Relaxed surfaces of Y2Ce2O7 (Fd-3m)

Miller indices refer to the conventional cell with roughly a = 10.8 Å. A slab's termination, or an adsorbate's site, needn't be the most stable one. Unless it was free, the lattice is the bulk crystal's, which may come from another functional.

A (331) slab (20 Ce, 70 O and 20 Y atoms), relaxed in r2SCAN with the first 44 atoms held:
110
Lattice="7.6711 0 0 3.8356 16.7188 0 0 0 28.5396" pbc="T T F"
Ce 3.836 5.28 11.888
Ce 7.671 5.28 11.888
Ce 5.753 13.639 11.888
Y 9.589 13.639 11.888
O 1.918 4.186 12.145
O 4 12.357 12.359
O 7.506 12.357 12.359
O 1.918 1.32 12.821
O 5.753 1.547 12.768
O 3.671 9.717 12.981
O 7.836 9.717 12.981
Y 0 0 13.132
Y 3.836 0 13.132
Ce 1.918 8.359 13.132
Y 5.753 8.359 13.132
O 3.671 7.002 13.283
O 7.836 7.002 13.283
O 9.589 15.399 13.443
O 5.753 15.172 13.497
O 4 4.362 13.905
O 7.506 4.362 13.905
O 9.589 12.532 14.119
Y 1.918 3.08 14.377
Ce 5.753 3.08 14.377
Ce 3.836 11.439 14.377
Ce 7.671 11.439 14.377
O 5.753 10.346 14.634
O 4 1.798 14.848
O 7.506 1.798 14.848
O 5.753 7.479 15.31
O 1.918 7.706 15.257
O 4 15.877 15.47
O 7.506 15.877 15.47
Y 3.836 6.16 15.621
Y 7.671 6.16 15.621
Ce 5.753 14.519 15.621
Y 9.589 14.519 15.621
O 4 13.161 15.772
O 7.506 13.161 15.772
O 1.918 4.84 15.932
O 5.753 4.613 15.986
O 3.671 10.521 16.394
O 7.836 10.521 16.394
O 1.918 1.973 16.608
O 1.918 5.956 7.718
O 5.754 5.801 8.31
O 5.753 2.952 8.465
Y 3.819 4.58 8.529
Y 7.688 4.58 8.529
O 5.753 16.694 8.644
O 1.918 3.394 8.811
Ce 1.918 7.634 8.948
O 3.848 8.863 9.07
O 7.658 8.863 9.071
O 9.589 16.305 9.093
Y 5.753 7.611 9.532
Ce 4.019 15.803 9.457
Ce 7.487 15.802 9.456
O 5.752 14.231 9.792
O 3.448 6.235 9.997
O 8.061 6.234 9.997
Ce 5.753 1.987 10.276
O 9.589 11.78 10.531
O 4.146 3.548 10.585
O 7.36 3.549 10.586
O 3.707 0.792 10.708
O 7.799 0.793 10.709
Y 1.918 2.336 10.705
Y 3.646 10.302 10.742
Y 7.86 10.302 10.743
O 9.589 8.908 11.015
O 5.753 9.539 11.145
O 3.76 14.909 11.439
O 7.748 14.904 11.434
O 5.754 6.568 11.616
Y 5.745 9.238 16.695
Ce 7.744 0.819 16.829
Ce 3.709 0.73 17.032
Ce 9.604 9.103 17.144
O 9.653 16.325 17.325
O 3.837 7.935 17.42
O 7.669 7.949 17.451
O 9.57 13.469 17.577
O 5.593 16.181 17.555
O 3.84 5.309 17.803
O 7.666 5.311 17.798
O 5.798 13.504 17.762
Y 1.922 3.926 17.874
Y 7.667 12.245 17.868
Y 3.852 12.354 17.872
O 4.044 2.612 18.146
Ce 5.757 3.975 18.11
O 7.449 2.587 18.193
O 5.729 10.882 18.455
O 9.625 10.962 18.67
Y 9.435 14.946 19.117
O 7.623 16.267 19.229
Ce 3.833 6.747 19.332
Ce 7.672 6.749 19.334
Ce 5.964 14.941 19.369
O 1.944 8.289 19.48
O 3.843 14.215 19.58
O 5.766 5.468 19.733
O 1.907 5.583 19.671
O 5.713 8.061 19.683
O 7.714 13.6 19.698
Y 5.743 10.032 20.402
Ce 9.582 10.178 20.686
O 7.666 10.065 21.342
O 3.834 10.263 21.344

A (110) slab (12 Ce, 42 O and 12 Y atoms), relaxed in r2SCAN with the first 34 atoms held:
66
Lattice="7.6711 0 0 0 10.8486 0 0 0 27.0867" pbc="T T F"
O 4 4.068 11.461
O 7.506 4.068 11.461
O 0.165 6.78 11.461
O 3.671 6.78 11.461
Y 1.918 2.712 11.626
Ce 5.753 2.712 11.626
Ce 1.918 8.136 11.626
Y 5.753 8.136 11.626
O 4 1.356 11.79
O 7.506 1.356 11.79
O 0.165 9.493 11.79
O 3.671 9.493 11.79
Ce 0 0 13.543
Ce 3.836 0 13.543
O 1.918 1.123 13.543
O 5.753 3.835 13.543
O 1.918 4.068 13.543
Y 0 5.424 13.543
Y 3.836 5.424 13.543
O 5.753 6.78 13.543
O 1.918 7.013 13.543
O 5.753 9.725 13.543
O 4 1.356 15.296
O 7.506 1.356 15.296
O 0.165 9.493 15.296
O 3.671 9.493 15.296
Y 1.918 2.712 15.461
Ce 5.753 2.712 15.461
Ce 1.918 8.136 15.461
Y 5.753 8.136 15.461
O 4 4.068 15.626
O 7.506 4.068 15.626
O 0.165 6.78 15.626
O 3.671 6.78 15.626
Ce 1.918 8.608 7.77
O 3.867 9.677 7.808
O 7.64 9.677 7.808
O 0.397 6.955 8.213
O 3.439 6.955 8.213
Y 5.753 8.463 8.182
O 5.753 1.565 9.711
O 1.918 4.553 9.73
Ce 0.017 5.5 9.709
Ce 3.819 5.5 9.709
O 5.753 6.656 9.673
O 1.918 9.31 9.724
Y 3.841 0.102 9.863
Y 7.666 0.102 9.863
O 1.918 1.259 9.919
O 5.753 9.544 9.945
O 5.753 9.544 17.142
Y 3.841 0.102 17.224
Y 7.666 0.102 17.224
O 1.918 1.259 17.168
O 5.753 1.565 17.376
O 1.918 4.553 17.357
Ce 0.017 5.5 17.378
Ce 3.819 5.5 17.378
O 5.753 6.656 17.414
O 1.918 9.31 17.363
O 0.397 6.955 18.873
O 3.439 6.955 18.873
Y 5.753 8.463 18.905
Ce 1.918 8.608 19.317
O 3.867 9.677 19.279
O 7.64 9.677 19.279

A (111) slab (16 Ce, 56 O and 16 Y atoms), relaxed in r2SCAN with the first 38 atoms held:
88
Lattice="7.6711 0 0 0 13.2868 0 0 0 28.1069" pbc="T T F"
Y 1.918 1.107 11.839
Ce 5.753 1.107 11.839
Ce 0 4.429 11.839
Ce 3.836 4.429 11.839
Ce 1.918 7.751 11.839
Y 5.753 7.751 11.839
Ce 0 11.072 11.839
Ce 3.836 11.072 11.839
O 1.918 3.512 12.488
O 0.165 6.548 12.488
O 3.671 6.548 12.488
O 5.753 10.155 12.488
O 4 13.192 12.488
O 7.506 13.192 12.488
O 5.753 1.297 14.053
O 4 4.334 14.053
O 7.506 4.334 14.053
O 1.918 7.941 14.053
O 0.165 10.977 14.053
O 3.671 10.977 14.053
O 1.918 1.107 14.188
O 5.753 7.751 14.188
Y 0 0 14.971
Y 3.836 0 14.971
Y 1.918 3.322 14.971
Ce 5.753 3.322 14.971
Y 0 6.643 14.971
Y 3.836 6.643 14.971
Ce 1.918 9.965 14.971
Y 5.753 9.965 14.971
O 1.918 5.536 15.754
O 5.753 12.18 15.754
O 4 2.31 15.888
O 7.506 2.31 15.888
O 5.753 5.346 15.888
O 0.165 8.953 15.888
O 3.671 8.953 15.888
O 1.918 11.989 15.888
O 1.961 3.38 7.753
O 3.914 6.625 7.811
O 5.741 9.899 7.852
O 5.704 3.412 8.165
O 2.022 9.944 8.212
Ce 2.061 5.501 8.292
Ce 5.769 11.982 8.313
Y 3.884 8.685 8.728
Y 3.79 2.425 8.816
Y 0.014 2.544 8.788
Y 5.583 5.495 8.949
Y 0.038 9.024 8.934
O 5.82 0.74 8.971
Y 1.974 12.017 9.042
O 1.928 0.945 9.198
O 0.193 4.726 9.421
O 1.693 7.377 9.408
O 5.955 7.66 9.532
O 7.523 11.32 9.452
O 3.559 4.587 9.604
O 4.095 11.582 9.556
O 3.96 2.242 11.016
O 7.546 2.295 10.99
O 3.706 8.928 10.974
O 0.206 9.019 11.124
O 5.733 5.313 11.167
O 1.916 12.017 11.188
O 7.592 6.692 17.249
O 0.055 0.023 17.285
O 3.784 0.026 17.288
O 1.937 3.263 17.297
O 3.906 6.685 17.314
O 5.741 9.883 17.304
Y 1.887 5.55 17.858
Y 5.755 12.185 17.864
Ce 3.751 2.148 18.141
Ce 0.109 2.15 18.138
Ce 3.894 8.827 18.106
Ce 1.911 12.298 18.139
Ce 5.788 5.633 18.184
Ce 7.583 8.794 18.183
O 7.476 4.286 18.613
O 1.922 8.037 18.6
O 3.581 10.936 18.641
O 5.765 1.346 18.651
O 4.149 4.257 18.659
O 0.24 10.923 18.655
O 1.919 1.102 19.032
O 5.607 7.835 19.258
O 6.746 7.189 19.829

A (211) slab (20 Ce, 70 O and 20 Y atoms), relaxed in r2SCAN with the first 32 atoms held:
110
Lattice="7.6711 0 0 0 18.7904 0 0 0 26.6523" pbc="T T F"
O 1.918 2.483 12.029
O 1.918 7.181 12.029
Y 1.918 0 12.219
Ce 5.753 0 12.219
O 5.753 7.046 12.219
Ce 1.918 9.395 12.219
Y 5.753 9.395 12.219
O 5.753 11.744 12.219
O 1.918 11.61 12.409
O 1.918 16.307 12.409
O 4 3.78 13.231
O 7.506 3.78 13.231
O 4 17.873 13.231
O 7.506 17.873 13.231
Y 0 6.263 13.326
Y 3.836 6.263 13.326
Ce 0 15.659 13.326
Ce 3.836 15.659 13.326
O 0.165 8.747 13.421
O 3.671 8.747 13.421
O 0.165 13.444 13.421
O 3.671 13.444 13.421
O 5.753 0.917 14.243
O 5.753 15.01 14.243
O 1.918 0.783 14.433
Y 1.918 3.132 14.433
Ce 5.753 3.132 14.433
O 1.918 5.481 14.433
Ce 1.918 12.527 14.433
Y 5.753 12.527 14.433
O 5.753 5.346 14.624
O 5.753 10.044 14.624
Ce 4.857 12.093 7.574
O 3.247 11.006 7.756
O 5.911 10.358 7.865
O 5.759 0.329 7.957
Y 5.758 2.438 8.085
O 3.886 7.043 8.822
O 7.618 7.095 8.797
O 3.835 16.266 8.811
O 0.01 2.065 8.879
O 3.83 2.065 8.87
O 7.666 16.27 8.868
Ce 7.576 9.14 9.048
Ce 3.921 9.114 9.057
Y 3.96 18.607 9.216
Y 7.547 18.59 9.224
O 5.281 13.02 9.3
Ce 5.736 15.519 9.657
O 1.923 4.088 9.787
O 1.918 8.662 9.816
O 5.752 3.838 9.887
Ce 1.919 6.24 10.029
O 5.783 8.549 10.073
Y 1.947 15.679 10.068
O 1.927 18.053 10.062
Y 5.75 6.2 10.211
O 1.903 13.436 10.292
O 5.743 17.654 10.323
Ce 0.166 3.181 10.854
Ce 3.67 3.181 10.854
O 3.832 10.209 10.926
O 0.023 10.259 10.878
O 0.063 5.49 11.077
O 3.772 5.489 11.11
O 4.018 0.911 11.232
O 7.494 0.899 11.234
O 7.193 14.847 11.204
O 4.187 14.954 11.207
Y 3.775 12.625 11.284
Y 0.087 12.596 11.351
O 0.355 16.276 15.343
O 0.202 11.559 15.427
O 3.612 16.315 15.414
O 7.515 7.114 15.517
Y 0.15 18.587 15.491
Y 3.737 18.705 15.52
Ce 3.885 9.244 15.629
O 3.507 11.392 15.639
O 3.729 2.406 15.669
O 0.121 3.052 15.735
Ce 7.554 9.386 15.673
O 3.866 6.96 15.782
O 1.938 13.739 16.182
O 1.878 8.694 16.337
Y 1.734 6.267 16.425
O 5.728 13.235 16.504
Y 5.727 15.547 16.52
Ce 5.833 6.186 16.577
O 5.897 17.818 16.624
O 1.918 17.972 16.745
O 5.544 3.999 16.904
Ce 1.95 15.91 17.017
O 5.64 8.61 17.174
O 7.648 1.1 17.514
O 2.224 4.23 17.529
Y 0.205 12.894 17.478
Y 3.648 12.882 17.628
O 4.033 0.729 17.748
Ce 3.883 2.823 17.742
Ce 7.544 3.261 17.778
O 7.543 5.631 17.765
O 3.909 15.073 17.836
O 7.619 15.088 17.773
O 7.443 10.546 17.942
Y 5.973 0.206 18.403
O 1.87 12.581 18.673
O 4.72 11.193 18.831
O 5.821 2.374 18.997
Ce 5.994 9.785 18.958

A (111) slab (24 Ce, 84 O and 24 Y atoms), relaxed in r2SCAN with the first 57 atoms held:
132
Lattice="13.2868 0 0 6.6434 11.5067 0 0 0 28.1069" pbc="T T F"
Ce 2.214 0 11.839
Ce 8.858 0 11.839
Y 5.536 1.918 11.839
Ce 12.18 1.918 11.839
Ce 2.214 3.836 11.839
Ce 8.858 3.836 11.839
Ce 5.536 5.753 11.839
Y 12.18 5.753 11.839
Ce 8.858 7.671 11.839
Ce 15.501 7.671 11.839
Y 5.536 9.589 11.839
Ce 12.18 9.589 11.839
O 10.977 0.165 12.488
O 7.941 1.918 12.488
O 10.977 3.671 12.488
O 4.334 4 12.488
O 14.584 5.753 12.488
O 4.334 7.506 12.488
O 10.977 7.836 12.488
O 7.941 9.589 12.488
O 10.977 11.342 12.488
O 2.119 0.165 14.053
O 12.37 1.918 14.053
O 2.119 3.671 14.053
O 8.763 4 14.053
O 5.726 5.753 14.053
O 8.763 7.506 14.053
O 15.406 7.836 14.053
O 12.37 9.589 14.053
O 15.406 11.342 14.053
O 5.536 1.918 14.188
O 12.18 5.753 14.188
O 5.536 9.589 14.188
Y 4.429 0 14.971
Y 11.072 0 14.971
Ce 1.107 1.918 14.971
Y 7.751 1.918 14.971
Y 4.429 3.836 14.971
Y 11.072 3.836 14.971
Ce 7.751 5.753 14.971
Y 14.394 5.753 14.971
Y 4.429 7.671 14.971
Y 11.072 7.671 14.971
Y 7.751 9.589 14.971
Ce 14.394 9.589 14.971
O 9.965 1.918 15.754
O 3.322 5.753 15.754
O 9.965 9.589 15.754
O 0.095 0.165 15.888
O 3.132 1.918 15.888
O 13.382 3.671 15.888
O 6.738 4 15.888
O 9.775 5.753 15.888
O 6.738 7.506 15.888
O 13.382 7.836 15.888
O 16.418 9.589 15.888
O 13.382 11.342 15.888
O 11.179 0.015 7.829
O 11.179 3.82 7.83
O 14.353 5.853 7.829
O 11.006 7.586 7.829
O 17.649 7.756 7.83
O 7.71 9.488 7.829
Ce 10.261 1.918 8.326
O 14.326 1.917 8.261
O 7.784 5.811 8.261
Ce 16.461 6.01 8.326
Ce 9.817 9.332 8.327
O 14.428 9.53 8.261
Y 13.322 3.943 8.789
Y 10.04 5.669 8.789
Y 13.177 7.648 8.789
Y 6.533 7.694 8.789
Y 16.684 9.673 8.789
Y 6.678 11.4 8.789
O 5.536 1.918 8.921
Y 3.09 1.918 8.99
Y 6.759 4.036 8.99
Y 13.402 11.306 8.99
O 8.892 0.395 9.473
O 8.893 3.44 9.473
O 2.539 4.063 9.473
O 5.177 5.586 9.473
O 11.819 9.756 9.473
O 9.183 11.279 9.473
O 11.807 1.917 9.702
O 12.18 5.753 9.655
O 15.687 7.348 9.702
O 9.043 7.992 9.702
O 5.536 9.589 9.655
O 0.169 0.195 11.103
O 13.456 3.64 11.103
O 9.712 5.704 11.103
O 6.728 7.427 11.103
O 13.371 7.915 11.103
O 16.355 9.638 11.103
O 3.212 1.918 11.157
O 6.698 3.93 11.157
O 13.341 11.412 11.157
O 4.461 0.056 17.291
O 7.686 1.918 17.291
O 4.461 3.78 17.291
O 11.103 3.889 17.295
O 14.332 5.753 17.295
O 11.103 7.617 17.295
O 4.46 7.725 17.295
O 7.688 9.589 17.295
O 17.747 11.453 17.295
Y 9.965 1.918 17.866
Y 3.322 5.753 17.866
Y 9.966 9.59 17.866
Ce 6.586 0.099 18.146
Ce 3.436 1.918 18.146
Ce 6.586 3.737 18.146
Ce 13.23 3.935 18.144
Ce 10.08 5.753 18.144
Ce 13.229 7.572 18.144
Ce 6.586 7.77 18.144
Ce 16.723 9.589 18.144
Ce 6.587 11.407 18.144
O 2.082 0.233 18.658
O 12.452 1.918 18.658
O 2.081 3.602 18.658
O 8.722 4.068 18.658
O 5.805 5.752 18.658
O 8.722 7.435 18.659
O 15.365 7.907 18.658
O 12.448 9.59 18.658
O 15.365 11.274 18.658
O 5.536 1.918 19.041
O 12.179 5.754 19.04
O 5.536 9.589 19.04
